Relaxed surfaces of MgSnNi2 (Fm-3m)

Miller indices refer to the conventional cell with roughly a = 6.1 Å. A slab's termination, or an adsorbate's site, needn't be the most stable one. Unless it was free, the lattice is the bulk crystal's, which may come from another functional.

A (110) slab (4 Mg, 8 Ni and 4 Sn atoms), relaxed in RPBE:
16
Lattice="4.4143 0 0 0 6.2428 0 0 0 20.9415" pbc="T T F"
Mg 0 0 7.021
Sn 0 3.121 6.97
Ni 2.207 1.751 7.385
Ni 2.207 4.492 7.385
Ni 0 1.61 9.243
Ni 0 4.633 9.243
Sn 2.207 0 9.323
Mg 2.207 3.121 9.543
Mg 0 0 11.399
Sn 0 3.121 11.619
Ni 2.207 1.511 11.698
Ni 2.207 4.732 11.698
Ni 0 1.371 13.556
Ni 0 4.872 13.556
Mg 2.207 3.121 13.921
Sn 2.207 0 13.972

A (110) slab with C added as an adsorbate (1 C, 8 Mg, 16 Ni and 8 Sn atoms), relaxed in RPBE with the first 16 atoms held:
33
Lattice="4.4143 6.2428 0 -4.4143 6.2428 0 0 0 20.9415" pbc="T T F"
Sn 0 3.121 5.72
Sn 0 9.364 5.72
Mg 0 0 5.771
Mg 0 6.243 5.771
Ni -2.207 4.492 6.135
Ni 2.207 4.492 6.135
Ni -2.207 7.994 6.135
Ni 2.207 7.994 6.135
Ni 0 1.61 7.993
Ni 0 4.633 7.993
Ni 0 7.853 7.993
Ni 0 10.876 7.993
Sn -2.207 6.243 8.073
Sn 2.207 6.243 8.073
Mg -2.207 3.121 8.293
Mg 2.207 3.121 8.293
Mg 0 0.029 10.189
Mg 0 6.214 10.189
Sn 0 3.121 10.343
Sn 0 9.364 10.347
Ni -2.215 4.728 10.441
Ni 2.215 4.728 10.441
Ni -2.199 7.757 10.441
Ni 2.199 7.757 10.441
Ni 0 7.628 12.309
Ni 0 11.101 12.309
Ni 0 1.381 12.576
Ni 0 4.862 12.576
Sn -2.207 6.243 12.715
Sn 2.207 6.243 12.715
Mg -2.127 9.364 12.738
Mg 2.127 9.364 12.738
C 0 3.121 12.954

A (110) slab with CH3 added as an adsorbate (1 C, 3 H, 8 Mg, 16 Ni and 8 Sn atoms), relaxed in RPBE with the first 16 atoms held:
36
Lattice="4.4143 6.2428 0 -4.4143 6.2428 0 0 0 20.9415" pbc="T T F"
Sn 0 3.121 5.72
Sn 0 9.364 5.72
Mg 0 0 5.771
Mg 0 6.243 5.771
Ni -2.207 4.492 6.135
Ni 2.207 4.492 6.135
Ni -2.207 7.994 6.135
Ni 2.207 7.994 6.135
Ni 0 1.61 7.993
Ni 0 4.633 7.993
Ni 0 7.853 7.993
Ni 0 10.876 7.993
Sn -2.207 6.243 8.073
Sn 2.207 6.243 8.073
Mg -2.207 3.121 8.293
Mg 2.207 3.121 8.293
Mg -4.398 6.253 10.125
Mg -0.007 6.197 10.236
Sn 0 3.137 10.351
Ni 2.228 4.721 10.441
Ni 2.198 7.774 10.408
Sn -0.003 9.371 10.36
Ni -2.193 4.706 10.481
Ni -2.204 7.805 10.495
Ni -0.019 1.369 12.255
Ni -0.043 7.657 12.324
Ni -0.035 11.16 12.29
Ni -0.011 4.593 12.608
Sn 2.162 6.281 12.644
Mg 2.2 3.152 12.74
Sn -2.204 6.23 12.706
Mg 2.109 9.357 12.673
C 0.496 3.806 14.454
H -0.102 2.95 14.801
H 1.53 3.578 14.809
H 0.219 4.685 15.057

A (110) slab with CH3 added as an adsorbate (1 C, 3 H, 8 Mg, 16 Ni and 8 Sn atoms), relaxed in RPBE with the first 16 atoms held:
36
Lattice="4.4143 6.2428 0 -4.4143 6.2428 0 0 0 20.9415" pbc="T T F"
Sn 0 3.121 5.72
Sn 0 9.364 5.72
Mg 0 0 5.771
Mg 0 6.243 5.771
Ni -2.207 4.492 6.135
Ni 2.207 4.492 6.135
Ni -2.207 7.994 6.135
Ni 2.207 7.994 6.135
Ni 0 1.61 7.993
Ni 0 4.633 7.993
Ni 0 7.853 7.993
Ni 0 10.876 7.993
Sn -2.207 6.243 8.073
Sn 2.207 6.243 8.073
Mg -2.207 3.121 8.293
Mg 2.207 3.121 8.293
Mg -0.009 0.085 10.214
Mg -0.009 6.158 10.214
Sn -0.007 3.121 10.299
Ni -2.259 4.727 10.43
Ni 2.155 7.759 10.43
Sn 0.002 9.364 10.357
Ni 2.229 4.707 10.451
Ni -2.186 7.779 10.451
Ni 0.038 7.539 12.304
Ni 0.038 11.189 12.304
Ni 0.049 1.733 12.503
Ni 0.049 4.509 12.503
Sn 2.233 6.229 12.676
Sn -2.181 6.257 12.676
Mg -1.984 9.364 12.666
Mg 2.093 9.364 12.661
C -0.411 3.121 14.182
H 0.11 2.242 14.613
H 0.11 4.001 14.613
H -1.395 3.121 14.7

A (110) slab (8 Mg, 16 Ni and 8 Sn atoms), relaxed in RPBE with the first 16 atoms held:
32
Lattice="4.4143 6.2428 0 -4.4143 6.2428 0 0 0 20.9415" pbc="T T F"
Sn 0 3.121 5.72
Sn 0 9.364 5.72
Mg 0 0 5.771
Mg 0 6.243 5.771
Ni -2.207 4.492 6.135
Ni 2.207 4.492 6.135
Ni -2.207 7.994 6.135
Ni 2.207 7.994 6.135
Ni 0 1.61 7.993
Ni 0 4.633 7.993
Ni 0 7.853 7.993
Ni 0 10.876 7.993
Sn -2.207 6.243 8.073
Sn 2.207 6.243 8.073
Mg -2.207 3.121 8.293
Mg 2.207 3.121 8.293
Mg -0.002 6.242 10.148
Mg 4.413 6.243 10.147
Sn -0.002 3.121 10.37
Ni -2.21 4.731 10.449
Ni 2.205 4.732 10.447
Ni 2.204 7.752 10.447
Sn -0.002 9.364 10.37
Ni -2.209 7.755 10.45
Ni -0.005 1.369 12.309
Ni -0.006 4.872 12.309
Ni -0.005 7.611 12.308
Ni -0.005 11.117 12.308
Mg 2.203 3.122 12.674
Sn -2.212 6.242 12.725
Sn 2.202 6.242 12.724
Mg 2.202 9.363 12.673
